Relaxed structures from a DFT study of interstitial Mg in SiC (P63mc)

They can include metastable forms and reference structures, such as a clean host or a free molecule. Learned potentials proposed many of the starting structures, and made any amorphous part.

A periodic cell (C48MgSi48, charge +2), relaxed in r2SCAN:
97
Lattice="0 0 10.0772 9.2335 5.3309 0 0 10.6619 0" pbc="T T T"
Si 3.081 5.327 0.01
Si 6.157 5.336 0.009
Si 4.612 7.993 0.009
Si 6.156 10.666 0.009
Si 9.229 10.658 0.01
Si 7.7 13.326 0.008
C 0.012 0.007 1.911
C 1.536 2.651 1.912
C 4.697 2.711 1.86
C 3.085 5.311 1.901
C 6.167 5.344 1.9
C 1.54 7.9 1.858
C 4.597 7.997 1.9
C 7.608 8.045 1.857
C 9.224 10.645 1.901
C 3.068 10.666 1.911
C 6.143 10.678 1.901
C 7.714 13.33 1.9
Si 3.23 1.865 2.427
Si 9.071 7.197 2.426
Si 1.536 9.592 2.428
Si 1.536 4.448 2.538
Si 7.688 4.439 2.539
Si 4.636 4.467 2.532
Si 3.089 7.074 2.532
Si 6.12 7.111 2.532
Si 4.622 9.768 2.539
Si 7.671 9.799 2.532
Si 6.189 12.444 2.532
Si 9.22 12.408 2.533
Mg 1.544 11.551 3.501
C 4.615 4.443 4.423
C 7.671 4.429 4.431
C 1.538 4.471 4.431
C 3.079 7.107 4.422
C 6.154 7.105 4.423
C 9.211 7.122 4.425
C 1.541 9.744 4.428
C 4.643 9.757 4.431
C 7.696 9.775 4.423
C 6.156 12.437 4.422
C 9.231 12.439 4.423
C 3.107 12.454 4.431
Si 4.643 2.68 5.067
Si 1.542 2.761 5.122
Si 3.087 5.338 5.058
Si 6.144 5.333 5.057
Si 1.54 7.968 5.064
Si 4.62 7.983 5.057
Si 7.672 8.009 5.062
Si 3.164 10.614 5.123
Si 6.168 10.666 5.058
Si 9.225 10.671 5.058
Si 7.692 13.316 5.057
Si 9.154 15.945 5.12
C 4.622 2.667 6.946
C 3.081 5.33 6.939
C 6.156 5.334 6.938
C 1.539 7.993 6.944
C 4.616 7.992 6.938
C 7.693 7.997 6.941
C 6.159 10.663 6.939
C 9.23 10.661 6.939
C 7.698 13.325 6.938
C 1.54 2.672 6.966
C 9.229 5.328 6.964
C 3.085 10.658 6.966
Si 3.09 3.563 7.58
Si 6.168 3.56 7.566
Si 1.54 6.208 7.565
Si 4.619 6.218 7.574
Si 7.684 6.224 7.58
Si -0.001 8.872 7.58
Si 3.083 8.871 7.579
Si 6.148 8.889 7.566
Si 9.224 8.893 7.579
Si 1.541 11.55 7.574
Si 4.633 11.555 7.58
Si 7.696 11.551 7.574
C 1.542 0.889 9.464
C 3.086 3.551 9.472
C 6.175 3.565 9.453
C 1.539 6.198 9.452
C 4.617 6.218 9.467
C 7.694 6.227 9.47
C 0.008 8.881 9.471
C 3.075 8.88 9.47
C 6.138 8.896 9.453
C 9.227 8.883 9.469
C 4.62 11.558 9.471
C 7.696 11.551 9.468
Si 1.54 7.963 10.049
Si 7.666 8.013 10.048
Si 0.001 0.001 10.072
Si 1.538 2.665 10.073
Si 4.645 2.681 10.051
Si 3.078 10.661 10.073

A periodic cell (C92MgSi92, charge +2), relaxed in r2SCAN:
185
Lattice="1.5389 7.9964 10.0772 10.7724 7.9964 0 -9.2335 10.6619 0" pbc="T T T"
Si -1.54 7.993 0.003
Si 1.539 7.992 0.005
Si 4.617 7.993 0.002
Si -3.078 10.659 0
Si -0.003 10.657 0.001
Si 3.078 10.658 0
Si -1.534 13.329 -0.001
Si -0.003 15.993 -0.001
C 9.144 10.714 1.842
C -4.527 13.378 1.844
C 3.078 15.889 1.842
C 1.539 2.653 1.901
C -0.002 5.33 1.891
C 3.079 5.328 1.891
C -4.622 7.998 1.89
C -1.542 7.994 1.89
C 1.538 7.994 1.89
C 4.616 7.994 1.889
C 7.699 8 1.89
C -6.168 10.669 1.901
C -3.08 10.662 1.891
C -0.004 10.655 1.886
C 3.072 10.658 1.885
C 6.14 10.659 1.885
C -1.521 13.33 1.886
C 1.538 13.309 1.882
C 4.622 13.31 1.885
C 7.682 13.339 1.886
C -3.065 16.005 1.887
C 0.005 15.992 1.89
C 1.552 18.664 1.901
Si 10.61 9.866 2.408
Si -5.995 12.532 2.409
Si 3.077 17.581 2.41
Si -1.559 4.482 2.52
Si 1.538 4.458 2.526
Si -3.078 7.113 2.522
Si 0 7.114 2.524
Si 3.076 7.112 2.522
Si 6.155 7.114 2.522
Si -4.606 9.766 2.526
Si -1.535 9.768 2.522
Si 1.536 9.772 2.519
Si 4.605 9.771 2.518
Si 7.651 9.77 2.519
Si -3.032 12.435 2.519
Si 0.007 12.426 2.518
Si 3.079 12.428 2.518
Si 6.155 12.431 2.519
Si -4.597 15.144 2.52
Si -1.537 15.104 2.522
Si 1.516 15.063 2.518
Si 4.64 15.065 2.52
Si -0.012 17.762 2.525
Mg 3.079 19.545 3.492
C 1.538 4.474 4.421
C -0.005 7.113 4.417
C 3.077 7.112 4.416
C -4.591 9.755 4.419
C -1.536 9.772 4.414
C 1.538 9.772 4.412
C 4.614 9.774 4.412
C 7.69 9.774 4.412
C -3.074 12.437 4.409
C 0.001 12.435 4.411
C 3.077 12.435 4.411
C 6.154 12.437 4.413
C 9.23 12.44 4.412
C -6.129 12.453 4.413
C -4.613 15.107 4.412
C -1.541 15.099 4.414
C 1.537 15.097 4.41
C 4.616 15.097 4.411
C 7.695 15.101 4.415
C 3.077 17.736 4.411
C -3.083 17.77 4.415
C -0.027 17.753 4.419
C 1.513 20.448 4.41
Si -0.014 5.35 5.045
Si -1.542 7.999 5.041
Si 1.536 8 5.037
Si 4.613 8.001 5.037
Si -3.058 10.661 5.043
Si 0.003 10.659 5.038
Si 3.075 10.659 5.036
Si 6.145 10.663 5.04
Si 9.206 10.676 5.048
Si -4.587 13.341 5.048
Si -1.532 13.325 5.04
Si 1.539 13.315 5.041
Si 4.613 13.316 5.042
Si 7.687 13.329 5.041
Si -6.144 16.011 5.044
Si -3.072 15.996 5.043
Si -0.008 15.972 5.047
Si 6.162 15.972 5.047
Si -1.56 18.659 5.046
Si 3.076 15.957 5.051
Si 1.455 18.607 5.109
Si 4.701 18.607 5.11
Si 3.077 21.421 5.107
C 1.536 7.994 6.926
C -3.078 10.66 6.925
C -0.002 10.661 6.928
C 3.076 10.658 6.926
C 6.155 10.662 6.93
C -4.61 13.326 6.925
C -1.537 13.328 6.924
C 1.538 13.324 6.928
C 4.615 13.324 6.929
C 7.693 13.33 6.926
C 10.767 13.329 6.93
C -6.153 15.992 6.931
C -3.074 15.995 6.929
C 0.001 15.988 6.93
C 3.077 15.988 6.929
C 6.154 15.988 6.931
C 9.229 15.993 6.928
C -4.618 18.659 6.926
C -1.541 18.66 6.931
C 0 21.324 6.925
C 3.076 21.327 6.949
C 1.533 18.653 6.952
C 4.622 18.653 6.952
Si 3.075 8.883 7.548
Si -1.542 11.554 7.55
Si -0.004 8.883 7.551
Si 1.538 11.548 7.552
Si 4.611 11.549 7.554
Si 7.695 11.557 7.552
Si -3.07 14.22 7.56
Si 0.001 14.211 7.562
Si 3.076 14.207 7.563
Si 6.152 14.211 7.562
Si 9.228 14.22 7.56
Si -7.697 16.882 7.553
Si -4.611 16.884 7.554
Si -1.536 16.881 7.562
Si 1.537 16.864 7.574
Si 4.618 16.864 7.574
Si 7.693 16.879 7.56
Si -3.082 19.546 7.556
Si 3.077 19.543 7.57
Si 6.17 19.549 7.57
Si -0.013 19.552 7.572
Si 1.528 22.221 7.57
Si 4.63 22.212 7.56
C 3.076 8.883 9.449
C -1.555 11.559 9.438
C -1.524 22.221 9.439
C 4.621 22.194 9.44
C 1.535 11.549 9.454
C 4.617 11.548 9.455
C -3.079 14.219 9.453
C 0 14.213 9.456
C 3.077 14.213 9.456
C 6.155 14.213 9.456
C 9.235 14.218 9.454
C -4.617 16.88 9.454
C -1.538 16.882 9.456
C 1.538 16.877 9.458
C 4.616 16.877 9.458
C 7.694 16.879 9.454
C 10.77 16.882 9.453
C -3.079 19.549 9.456
C -0.003 19.548 9.458
C 3.076 19.543 9.452
C 6.156 19.545 9.454
C 1.541 22.214 9.456
C 3.079 24.874 9.454
Si -0.026 10.675 10.028
Si -3.054 21.338 10.031
Si 4.617 23.962 10.03
Si 1.538 7.997 10.057
Si 3.075 10.658 10.057
Si -1.543 13.331 10.073
Si 1.538 13.328 10.076
Si 4.616 13.328 10.076
Si 7.698 13.333 10.074
Si -3.075 15.993 10.075
Si 9.231 15.992 10.075
Si -4.621 18.659 10.059
Si 7.69 18.655 10.074
Si 3.077 21.318 10.073
Si 6.161 21.317 10.076

A periodic cell (C48MgSi48, charge +2), relaxed in HSE06:
97
Lattice="0 0 10.0772 9.2335 5.3309 0 0 10.6619 0" pbc="T T T"
Si 1.54 2.663 -0.001
Si 3.082 5.327 0.008
Si 6.158 5.335 0.007
Si 4.613 7.995 0.008
Si 3.077 10.662 -0.001
Si 6.156 10.666 0.008
Si 9.231 10.659 0.007
Si 7.7 13.326 0.007
C 0.015 0.008 1.916
C 1.539 2.647 1.916
C 4.706 2.716 1.855
C 3.084 5.311 1.9
C 6.169 5.345 1.899
C 1.539 7.893 1.856
C 4.597 7.999 1.899
C 7.606 8.047 1.856
C 9.226 10.642 1.899
C 3.063 10.67 1.916
C 6.143 10.677 1.9
C 7.714 13.331 1.899
Si 3.238 1.869 2.423
Si 9.072 7.198 2.424
Si 1.537 9.587 2.424
Si 1.538 4.445 2.539
Si 7.69 4.44 2.539
Si 4.637 4.47 2.533
Si 3.091 7.074 2.533
Si 6.119 7.111 2.533
Si 4.619 9.77 2.539
Si 7.672 9.801 2.533
Si 6.19 12.442 2.533
Si 9.218 12.405 2.533
Mg 1.539 0.888 3.505
C 3.102 1.791 4.423
C 4.614 4.442 4.423
C 7.67 4.428 4.431
C 1.539 4.47 4.431
C 3.079 7.109 4.423
C 6.155 7.105 4.423
C 9.209 7.121 4.423
C 1.538 9.745 4.423
C 4.641 9.758 4.431
C 7.696 9.774 4.423
C 6.155 12.436 4.423
C 9.232 12.44 4.423
Si 4.64 2.678 5.065
Si 1.54 2.758 5.121
Si 3.087 5.34 5.058
Si 6.144 5.333 5.058
Si 9.153 5.283 5.121
Si 1.54 7.969 5.065
Si 4.621 7.983 5.058
Si 7.672 8.009 5.064
Si 3.159 10.615 5.121
Si 6.169 10.665 5.058
Si 9.225 10.671 5.058
Si 7.691 13.315 5.058
C 4.62 2.667 6.944
C 3.082 5.329 6.939
C 6.155 5.334 6.939
C 1.54 7.993 6.944
C 4.615 7.993 6.939
C 7.692 7.997 6.944
C 6.157 10.665 6.939
C 9.23 10.66 6.939
C 7.698 13.324 6.939
C 1.54 2.67 6.966
C 9.229 5.328 6.966
C 3.083 10.659 6.966
Si 3.09 3.562 7.58
Si 1.54 6.208 7.565
Si 4.618 6.219 7.575
Si 7.684 6.224 7.58
Si 0 8.872 7.58
Si 3.081 8.872 7.58
Si 6.147 8.89 7.565
Si 9.225 8.893 7.58
Si 1.54 11.55 7.578
Si 4.63 11.555 7.58
Si 7.696 11.55 7.575
Si 6.167 14.221 7.565
C 1.541 0.889 9.467
C 3.084 3.552 9.471
C 6.176 3.564 9.452
C 1.541 6.199 9.452
C 4.619 6.22 9.468
C 7.696 6.225 9.471
C 0.007 8.883 9.471
C 3.076 8.882 9.471
C 6.14 8.896 9.453
C 9.231 8.883 9.471
C 4.619 11.556 9.471
C 7.697 11.551 9.468
Si 4.644 2.681 10.046
Si 1.54 7.966 10.046
Si 7.669 8.011 10.046
Si 0.002 0.001 10.076

A periodic cell (C48MgSi48, charge +1, net moment 1 μB), relaxed in HSE06:
97
Lattice="0 0 10.0772 9.2335 5.3309 0 0 10.6619 0" pbc="T T T"
Si 1.547 2.665 0.004
Si 0.003 5.333 0.013
Si 3.088 5.331 0.013
Si 6.163 5.339 0.013
Si 4.621 7.997 0.013
Si 0.01 10.666 0.008
Si 3.082 10.668 0.005
Si 6.161 10.669 0.013
Si 7.706 13.329 0.013
C 0.016 0.008 1.921
C 1.538 2.654 1.917
C 3.086 5.311 1.903
C 6.169 5.344 1.901
C 1.544 7.89 1.858
C 4.6 7.997 1.902
C 7.606 8.051 1.858
C 9.227 10.645 1.901
C 3.068 10.666 1.917
C 6.143 10.677 1.903
C 7.714 13.33 1.902
C 4.702 13.375 1.858
Si 9.07 7.204 2.426
Si 1.542 9.583 2.423
Si 3.231 12.525 2.418
Si 1.534 4.445 2.54
Si 7.69 4.439 2.538
Si 4.636 4.465 2.529
Si 3.09 7.075 2.532
Si 6.123 7.11 2.527
Si 4.617 9.768 2.54
Si 7.673 9.799 2.531
Si 6.185 12.443 2.53
Si 9.22 12.407 2.527
Mg 1.532 0.884 3.494
C 3.095 1.787 4.42
C 4.611 4.44 4.42
C 7.667 4.425 4.43
C 1.535 4.47 4.431
C 3.078 7.106 4.422
C 6.153 7.103 4.419
C 9.205 7.12 4.422
C 1.536 9.742 4.421
C 4.639 9.756 4.431
C 7.693 9.774 4.421
C 6.151 12.434 4.421
C 9.229 12.438 4.419
Si 4.634 2.675 5.059
Si 1.535 2.757 5.117
Si 3.084 5.338 5.054
Si 6.141 5.332 5.054
Si 9.15 5.282 5.118
Si 1.537 7.969 5.06
Si 4.619 7.981 5.054
Si 7.671 8.007 5.06
Si 3.155 10.612 5.117
Si 6.165 10.663 5.054
Si 9.222 10.67 5.054
Si 7.689 13.313 5.054
C 4.616 2.664 6.941
C 3.078 5.327 6.937
C 6.151 5.332 6.937
C 1.536 7.991 6.942
C 4.611 7.991 6.938
C 7.689 7.996 6.943
C 6.153 10.663 6.937
C 9.227 10.659 6.938
C 7.693 13.322 6.937
C 1.535 2.669 6.964
C 9.224 5.325 6.965
C 3.079 10.656 6.964
Si 1.538 0.887 7.578
Si 3.087 3.561 7.581
Si 6.164 3.558 7.567
Si 1.539 6.207 7.567
Si 4.616 6.218 7.575
Si 7.682 6.222 7.582
Si 3.08 8.871 7.582
Si 6.146 8.89 7.566
Si 9.224 8.892 7.582
Si 7.694 11.549 7.575
Si 4.628 11.554 7.581
Si 9.23 14.202 7.582
C 1.548 0.893 9.466
C 0.005 3.557 9.473
C 3.092 3.558 9.47
C 6.182 3.568 9.453
C 1.549 6.204 9.453
C 4.626 6.224 9.469
C 7.704 6.23 9.474
C 0.014 8.886 9.473
C 3.084 8.886 9.473
C 6.148 8.9 9.452
C 4.628 11.56 9.471
C 7.703 11.555 9.469
Si 4.647 2.683 10.052
Si 1.545 7.97 10.054
Si 7.674 8.015 10.054

A periodic cell (C48MgSi48, charge +2), relaxed in DD-RSH-CAM:
97
Lattice="0 0 10.0772 9.2335 5.3309 0 0 10.6619 0" pbc="T T T"
Si 3.082 5.328 0.007
Si 6.158 5.335 0.007
Si 4.613 7.995 0.007
Si 3.077 10.663 -0.001
Si 6.156 10.666 0.007
Si 9.231 10.659 0.007
Si 7.7 13.326 0.007
C 0.015 0.008 1.916
C 1.54 2.647 1.916
C 4.706 2.716 1.855
C 3.084 5.311 1.9
C 6.169 5.345 1.899
C 1.539 7.893 1.856
C 4.597 7.999 1.899
C 7.606 8.047 1.856
C 9.227 10.643 1.899
C 3.063 10.67 1.916
C 6.143 10.677 1.9
C 7.714 13.331 1.899
Si 3.238 1.869 2.423
Si 9.073 7.198 2.425
Si 1.537 9.588 2.425
Si 1.537 4.445 2.539
Si 7.69 4.44 2.539
Si 4.637 4.47 2.533
Si 3.09 7.074 2.533
Si 6.119 7.111 2.533
Si 4.619 9.77 2.539
Si 7.672 9.8 2.533
Si 6.19 12.442 2.533
Si 9.218 12.405 2.533
Mg 1.539 0.888 3.506
C 3.102 1.79 4.424
C 4.614 4.442 4.423
C 7.67 4.428 4.431
C 1.538 4.47 4.431
C 3.079 7.109 4.423
C 6.156 7.105 4.423
C 9.209 7.12 4.423
C 1.538 9.745 4.423
C 4.641 9.758 4.431
C 7.697 9.774 4.423
C 6.154 12.436 4.423
C 9.231 12.44 4.423
Si 4.64 2.678 5.065
Si 1.54 2.758 5.121
Si 3.087 5.34 5.058
Si 6.144 5.333 5.058
Si 9.153 5.284 5.12
Si 1.54 7.97 5.064
Si 4.621 7.984 5.058
Si 7.672 8.009 5.064
Si 3.159 10.615 5.121
Si 6.169 10.664 5.058
Si 9.225 10.671 5.058
Si 7.691 13.315 5.058
C 4.62 2.667 6.944
C 3.082 5.329 6.939
C 6.155 5.334 6.939
C 1.54 7.993 6.944
C 4.615 7.993 6.939
C 7.692 7.997 6.944
C 6.157 10.665 6.939
C 9.23 10.66 6.939
C 7.698 13.324 6.939
C 1.54 2.67 6.966
C 9.229 5.327 6.966
C 3.083 10.659 6.966
Si 3.089 3.562 7.58
Si 1.54 6.208 7.565
Si 4.618 6.219 7.575
Si 7.684 6.224 7.58
Si 0 8.872 7.58
Si 3.081 8.872 7.58
Si 6.148 8.89 7.565
Si 9.225 8.893 7.58
Si 1.54 11.55 7.577
Si 4.631 11.555 7.58
Si 7.696 11.55 7.575
Si 6.167 14.221 7.565
C 1.541 0.889 9.466
C 3.084 3.552 9.471
C 1.541 6.2 9.453
C 4.619 6.22 9.469
C 7.696 6.225 9.471
C 0.007 8.883 9.472
C 3.076 8.883 9.471
C 6.14 8.895 9.453
C 9.231 8.883 9.471
C 4.619 11.556 9.471
C 7.697 11.551 9.469
C 6.175 14.226 9.452
Si 4.644 2.68 10.046
Si 1.54 7.966 10.046
Si 7.67 8.011 10.046
Si 0.003 0.001 10.076
Si 1.54 2.663 10.076

A periodic cell (C48MgSi48, charge +1, net moment 1 μB), relaxed in DD-RSH-CAM:
97
Lattice="0 0 10.0772 9.2335 5.3309 0 0 10.6619 0" pbc="T T T"
Si 1.547 2.665 0.003
Si 0.003 5.333 0.012
Si 3.088 5.331 0.012
Si 6.163 5.339 0.012
Si 4.62 7.998 0.012
Si 0.01 10.666 0.006
Si 3.082 10.667 0.003
Si 6.161 10.669 0.012
Si 7.705 13.329 0.012
C 0.014 0.007 1.919
C 1.538 2.654 1.916
C 3.085 5.312 1.902
C 6.169 5.343 1.901
C 1.543 7.891 1.858
C 4.6 7.997 1.902
C 7.607 8.05 1.857
C 9.227 10.645 1.901
C 3.069 10.665 1.915
C 6.144 10.676 1.902
C 7.713 13.33 1.901
C 4.701 13.375 1.858
Si 9.071 7.202 2.428
Si 1.541 9.586 2.425
Si 3.23 12.525 2.421
Si 1.535 4.445 2.54
Si 7.689 4.439 2.539
Si 4.635 4.464 2.53
Si 3.09 7.076 2.532
Si 6.123 7.11 2.529
Si 4.617 9.768 2.54
Si 7.673 9.799 2.532
Si 6.184 12.442 2.531
Si 9.22 12.407 2.529
Mg 1.533 0.884 3.496
C 3.096 1.787 4.421
C 4.611 4.44 4.421
C 7.667 4.426 4.431
C 1.536 4.471 4.432
C 3.078 7.106 4.423
C 6.154 7.104 4.42
C 9.206 7.121 4.423
C 1.537 9.743 4.422
C 4.64 9.756 4.432
C 7.694 9.774 4.422
C 6.151 12.434 4.421
C 9.23 12.439 4.42
Si 4.634 2.675 5.059
Si 1.535 2.757 5.117
Si 3.085 5.338 5.055
Si 6.142 5.332 5.055
Si 9.151 5.282 5.118
Si 1.537 7.97 5.06
Si 4.619 7.982 5.055
Si 7.672 8.007 5.061
Si 3.156 10.612 5.117
Si 6.166 10.663 5.055
Si 9.223 10.67 5.055
Si 7.689 13.313 5.054
C 4.615 2.664 6.941
C 3.077 5.327 6.938
C 6.151 5.331 6.938
C 1.536 7.991 6.943
C 4.611 7.991 6.938
C 7.689 7.996 6.944
C 6.152 10.663 6.938
C 9.226 10.659 6.938
C 7.692 13.322 6.938
C 1.535 2.669 6.964
C 9.223 5.325 6.965
C 3.079 10.656 6.964
Si 1.538 0.887 7.576
Si 3.087 3.561 7.58
Si 6.164 3.558 7.566
Si 1.539 6.208 7.566
Si 4.616 6.218 7.575
Si 7.682 6.222 7.581
Si 3.08 8.871 7.581
Si 6.146 8.889 7.566
Si 9.224 8.892 7.581
Si 7.693 11.549 7.575
Si 4.628 11.553 7.58
Si 9.23 14.202 7.581
C 1.548 0.893 9.465
C 0.005 3.557 9.472
C 3.093 3.558 9.47
C 6.181 3.568 9.453
C 1.549 6.205 9.453
C 4.626 6.224 9.469
C 7.704 6.229 9.473
C 0.013 8.886 9.473
C 3.084 8.886 9.472
C 6.148 8.9 9.452
C 4.628 11.56 9.47
C 7.703 11.555 9.469
Si 4.647 2.683 10.052
Si 1.545 7.97 10.053
Si 7.675 8.014 10.053
